Relaxed structures from a DFT study of one V atom on free-standing monolayer 1H-MoS2 with a vacancy of one Mo and three of its S neighbours (cut from the upper face)

They can include metastable forms and reference structures, such as a clean host or a free molecule. Learned potentials proposed many of the starting structures, and made any amorphous part.

A slab (Mo26S51V, net moment 1 μB), relaxed in r2SCAN+rVV10:
78
Lattice="14.2758 8.2421 0 -14.2758 8.2421 0 0 0 17" pbc="T T F"
S -3.184 1.85 6.846
S -1.573 4.656 6.839
S 9.467 7.294 6.839
S 1.635 4.553 6.939
S -3.115 12.809 6.939
S 0.073 1.698 6.989
S -4.772 4.553 7.01
S 4.772 4.572 6.983
S -6.349 7.307 7.031
S -3.176 7.34 6.977
S 3.197 7.335 6.991
S 6.341 7.34 6.978
S 0.029 7.356 6.961
S -11.088 10.026 6.977
S -7.921 10.055 7.006
S -4.744 10.066 6.991
S -1.564 10.083 6.983
S 1.617 10.092 7.006
S 4.783 10.104 7.031
S 7.956 10.116 7.01
S -6.346 12.799 6.962
S 0.059 12.849 6.977
S -1.423 15.59 6.99
S -7.949 4.601 7.07
S -9.566 7.329 7.051
S 3.156 12.879 7.051
Mo -1.53 2.789 8.323
Mo 11.106 8.19 8.323
Mo -4.668 2.707 8.533
Mo 1.6 2.742 8.481
Mo 4.766 2.751 8.548
Mo -3.149 5.481 8.502
Mo 0.018 5.48 8.468
Mo 3.183 5.489 8.535
Mo 6.363 5.499 8.526
Mo -1.571 8.242 8.525
Mo 1.606 8.245 8.543
Mo 7.965 8.246 8.502
Mo -6.328 10.988 8.543
Mo -3.152 11.001 8.535
Mo 0.011 10.999 8.547
Mo -4.727 13.746 8.468
Mo -1.564 13.745 8.481
Mo -9.552 5.527 8.623
Mo -6.327 5.485 8.6
Mo -7.932 8.24 8.58
Mo -4.745 8.242 8.559
Mo 4.776 8.249 8.559
Mo -11.113 8.301 8.603
Mo 3.184 11.009 8.58
Mo 6.372 10.997 8.6
Mo 1.54 13.732 8.603
V -0.631 0.377 8.732
S -13.059 7.55 9.635
S -2.588 1.506 10.025
S -1.53 4.494 9.988
S 9.628 7.338 9.988
S 3.118 1.884 10.115
S -4.676 4.528 10.1
S 1.547 4.542 10.054
S 4.778 4.589 10.093
S 7.976 4.604 10.062
S -6.323 7.332 10.136
S -3.141 7.3 10.084
S 0.011 7.293 10.062
S 3.182 7.314 10.102
S 6.393 7.33 10.084
S 8.027 10.045 10.1
S -7.918 10.093 10.111
S -4.733 10.089 10.102
S -1.575 10.069 10.093
S 1.586 10.07 10.11
S 4.774 10.07 10.136
S -3.149 12.891 10.054
S -0.063 12.859 10.115
S -7.926 4.588 10.161
S -9.56 7.396 10.159
S 3.101 12.841 10.159

A slab (Mo26S51V, net moment 3 μB), relaxed in r2SCAN+rVV10:
78
Lattice="14.2758 8.2421 0 -14.2758 8.2421 0 0 0 17" pbc="T T F"
V -1.428 0.824 6.436
S -3.287 1.898 7.187
S -1.599 4.668 7.282
S 9.434 7.292 7.282
S -4.8 4.619 7.408
S 1.669 4.612 7.358
S 4.779 4.582 7.429
S -9.567 7.333 7.448
S -6.362 7.326 7.446
S -3.187 7.341 7.421
S 3.195 7.341 7.434
S 6.325 7.331 7.421
S 0.018 7.354 7.404
S -11.03 10.046 7.377
S -4.76 10.047 7.434
S -7.912 10.061 7.436
S -1.579 10.054 7.429
S 1.606 10.063 7.436
S 4.75 10.088 7.446
S 7.876 10.09 7.408
S -3.16 12.733 7.358
S -6.36 12.791 7.404
S 0.061 12.771 7.377
S 3.142 12.861 7.447
S 0.146 1.798 7.524
S -7.972 4.602 7.464
S -1.484 15.458 7.523
Mo -1.573 2.826 8.727
Mo 11.042 8.191 8.727
Mo -4.769 2.753 8.907
Mo 1.675 2.797 8.874
Mo -3.161 5.488 8.942
Mo 0.015 5.48 8.9
Mo 7.942 8.236 8.942
Mo -1.584 13.635 8.874
Mo -4.738 13.731 8.9
Mo -9.569 5.525 9.012
Mo -6.358 5.501 9.001
Mo 3.191 5.507 8.981
Mo 6.358 5.498 8.975
Mo -7.94 8.243 8.998
Mo -4.764 8.23 9
Mo -1.583 8.228 8.976
Mo 1.6 8.236 8.987
Mo -11.132 8.294 8.989
Mo 4.766 8.253 9
Mo -9.494 10.99 8.979
Mo -6.333 10.98 8.987
Mo -3.174 10.968 8.981
Mo 0.011 10.969 8.979
Mo 3.167 10.997 8.998
Mo 6.332 10.998 9.001
Mo 1.527 13.736 8.989
S -13.177 7.608 9.761
S -2.997 1.73 10.287
S -1.527 4.484 10.434
S 9.629 7.322 10.434
S 3.111 1.86 10.526
S -4.73 4.54 10.508
S 1.555 4.547 10.493
S 4.778 4.581 10.539
S -3.159 7.289 10.532
S 0.005 7.278 10.506
S 6.383 7.333 10.532
S -7.923 10.079 10.549
S -1.578 10.056 10.539
S 1.585 10.064 10.549
S 7.979 10.068 10.508
S -6.301 12.841 10.506
S -3.161 12.864 10.493
S -0.055 12.859 10.526
S -7.957 4.594 10.559
S -6.355 7.322 10.564
S 3.181 7.322 10.553
S -9.594 7.387 10.55
S -4.751 10.069 10.553
S 4.757 10.084 10.564
S 3.081 12.857 10.55

A slab (Mo26S51V, net moment 3 μB), relaxed in r2SCAN+rVV10:
78
Lattice="14.2758 8.2421 0 -14.2758 8.2421 0 0 0 17" pbc="T T F"
S -3.177 1.834 6.877
S 0.065 1.752 6.875
S -1.6 4.561 6.9
S 1.616 4.554 6.922
S 9.525 7.347 6.9
S -3.136 12.808 6.922
S -1.486 15.55 6.875
S -7.969 4.601 7.031
S -4.78 4.567 6.995
S 4.763 4.576 6.97
S -9.601 7.332 7.016
S -6.371 7.316 7.006
S -3.186 7.314 6.977
S 0.003 7.326 6.958
S 3.183 7.332 6.979
S 6.348 7.344 6.977
S -11.117 10.036 6.957
S -7.937 10.065 6.984
S -4.758 10.062 6.979
S -1.582 10.071 6.97
S 1.591 10.084 6.984
S 4.754 10.101 7.006
S 7.931 10.098 6.995
S -6.343 12.818 6.958
S 0.026 12.851 6.958
S 3.126 12.891 7.016
V -0.113 0.065 8.336
Mo -1.531 2.686 8.379
Mo 11.184 8.225 8.379
Mo -4.719 2.724 8.529
Mo 1.558 2.728 8.451
Mo 4.747 2.747 8.527
Mo -3.163 5.465 8.518
Mo 0.003 5.451 8.472
Mo 3.17 5.482 8.52
Mo 6.354 5.502 8.52
Mo -4.764 8.235 8.544
Mo -1.587 8.23 8.521
Mo 1.585 8.237 8.528
Mo 7.962 8.249 8.518
Mo 4.762 8.25 8.544
Mo -6.341 10.992 8.528
Mo -3.163 10.997 8.52
Mo -0.006 11 8.527
Mo -4.72 13.756 8.472
Mo -1.584 13.771 8.451
Mo -9.576 5.528 8.586
Mo -6.354 5.492 8.568
Mo -7.964 8.246 8.553
Mo -11.18 8.268 8.555
Mo 3.152 11.016 8.553
Mo 6.343 10.999 8.568
Mo 1.525 13.791 8.555
S -12.984 7.496 9.909
S -2.962 1.71 9.999
S -1.537 4.457 10.007
S 1.544 4.516 10.039
S 9.647 7.344 10.007
S -3.14 12.889 10.039
S 3.091 1.849 10.069
S -4.727 4.549 10.094
S -7.955 4.593 10.125
S 4.763 4.581 10.078
S 7.97 4.606 10.056
S -6.358 7.335 10.11
S -3.161 7.297 10.082
S -0.004 7.279 10.056
S 3.167 7.312 10.085
S 6.376 7.33 10.082
S -9.6 7.386 10.12
S -7.941 10.09 10.09
S -4.75 10.085 10.085
S -1.586 10.069 10.078
S 1.568 10.074 10.09
S 4.744 10.081 10.11
S 7.972 10.061 10.094
S -0.055 12.883 10.069
S 3.079 12.863 10.12

A slab (Mo26S51V, net moment 3 μB), relaxed in r2SCAN+rVV10:
78
Lattice="14.2758 8.2421 0 -14.2758 8.2421 0 0 0 17" pbc="T T F"
S -0.013 1.795 6.836
S 12.715 7.355 6.836
S -3.183 1.838 6.936
S 3.179 1.841 6.951
S -7.927 4.576 7.048
S -1.606 4.577 6.961
S 1.598 4.565 6.967
S 4.758 4.566 7.048
S 7.918 4.571 7.033
S 0 7.341 7.033
S 9.509 7.344 6.961
S -12.754 7.363 6.997
S -9.509 7.351 6.983
S -1.576 10.081 7.048
S -3.155 12.817 6.967
S -0.004 12.81 6.951
S 3.155 12.801 6.983
S -4.762 4.567 7.051
S -6.341 7.327 7.06
S -3.174 7.33 7.052
S 3.172 7.325 7.054
S 6.341 7.326 7.052
S -7.941 10.078 7.057
S -4.758 10.075 7.054
S 1.577 10.08 7.057
S 4.76 10.07 7.06
S 7.939 10.083 7.051
V -0.111 0.064 8.297
Mo -1.526 2.693 8.435
Mo 1.515 2.687 8.445
Mo 11.18 8.217 8.435
Mo -1.57 13.828 8.445
Mo -0.004 5.455 8.532
Mo 9.549 5.517 8.532
Mo -11.14 8.246 8.474
Mo 1.565 13.766 8.474
Mo -4.716 2.723 8.588
Mo 4.719 2.732 8.595
Mo -9.557 5.517 8.554
Mo -6.343 5.491 8.61
Mo -3.161 5.472 8.584
Mo 3.158 5.467 8.585
Mo 6.345 5.489 8.602
Mo -7.949 8.242 8.601
Mo -4.754 8.245 8.615
Mo -1.581 8.245 8.602
Mo 1.581 8.241 8.606
Mo 4.758 8.237 8.615
Mo 7.956 8.243 8.584
Mo -6.346 10.994 8.606
Mo -3.156 11.016 8.585
Mo -0.007 11.031 8.595
Mo 3.164 11.005 8.601
Mo 6.349 10.99 8.61
S -2.953 1.704 10.05
S 2.979 1.735 10.068
S -1.534 4.461 10.069
S 1.524 4.46 10.072
S -7.968 4.6 10.142
S 7.973 4.606 10.131
S -9.618 7.343 10.097
S -0.003 7.276 10.131
S 9.645 7.34 10.069
S -3.1 12.935 10.072
S 3.107 12.9 10.097
S -0.013 13.036 10.068
S -4.731 4.55 10.151
S 4.737 4.56 10.152
S -6.356 7.327 10.164
S -3.158 7.304 10.156
S 3.159 7.299 10.158
S 6.371 7.324 10.156
S -7.959 10.074 10.155
S -4.742 10.099 10.158
S -1.581 10.102 10.152
S 1.571 10.097 10.155
S 4.752 10.082 10.164
S 7.969 10.064 10.151

A slab (Mo26S51V, net moment 3 μB), relaxed in r2SCAN+rVV10:
78
Lattice="14.2758 8.2421 0 -14.2758 8.2421 0 0 0 17" pbc="T T F"
S -3.198 1.847 6.846
S -1.586 4.651 6.839
S 9.455 7.29 6.839
S 1.622 4.551 6.937
S -3.13 12.804 6.938
S 0.058 1.694 6.99
S -4.786 4.55 7.01
S 4.759 4.569 6.982
S -9.58 7.324 7.05
S -6.363 7.303 7.03
S -3.19 7.336 6.977
S 3.184 7.332 6.991
S 6.328 7.336 6.977
S 0.015 7.352 6.961
S -11.102 10.023 6.975
S -7.935 10.051 7.005
S -4.758 10.061 6.99
S -1.577 10.078 6.982
S 1.604 10.088 7.005
S 4.77 10.101 7.03
S 7.943 10.112 7.01
S -6.359 12.795 6.961
S 0.045 12.845 6.976
S 3.143 12.875 7.05
S -1.437 15.585 6.991
S -7.962 4.597 7.069
Mo -1.544 2.785 8.325
Mo 11.092 8.187 8.324
Mo -4.682 2.703 8.533
Mo 1.586 2.739 8.479
Mo 4.752 2.747 8.546
Mo -3.162 5.477 8.502
Mo 0.005 5.476 8.467
Mo 3.17 5.486 8.534
Mo 6.349 5.495 8.525
Mo -1.584 8.238 8.525
Mo 1.592 8.242 8.542
Mo 7.952 8.242 8.502
Mo -6.342 10.984 8.542
Mo -3.166 10.996 8.534
Mo -0.003 10.995 8.546
Mo -4.74 13.741 8.467
Mo -1.579 13.739 8.48
Mo -9.566 5.522 8.622
Mo -6.341 5.481 8.6
Mo -7.946 8.236 8.579
Mo -4.759 8.237 8.558
Mo 4.763 8.245 8.558
Mo -11.127 8.297 8.6
Mo 3.17 11.005 8.579
Mo 6.358 10.993 8.599
Mo 1.527 13.729 8.601
V -0.645 0.373 8.732
S -13.072 7.547 9.635
S -2.599 1.501 10.027
S -1.544 4.491 9.989
S 9.615 7.333 9.988
S 3.104 1.88 10.113
S -4.69 4.524 10.1
S 1.534 4.538 10.054
S 4.764 4.585 10.092
S 7.962 4.599 10.062
S -6.338 7.329 10.136
S -3.155 7.296 10.084
S -0.002 7.289 10.062
S 3.168 7.31 10.101
S 6.38 7.326 10.083
S 8.013 10.041 10.1
S -7.932 10.089 10.109
S -4.747 10.085 10.102
S -1.589 10.065 10.092
S 1.573 10.066 10.11
S 4.76 10.066 10.136
S -3.164 12.886 10.054
S -0.077 12.855 10.114
S -7.941 4.584 10.161
S -9.575 7.392 10.157
S 3.087 12.837 10.158
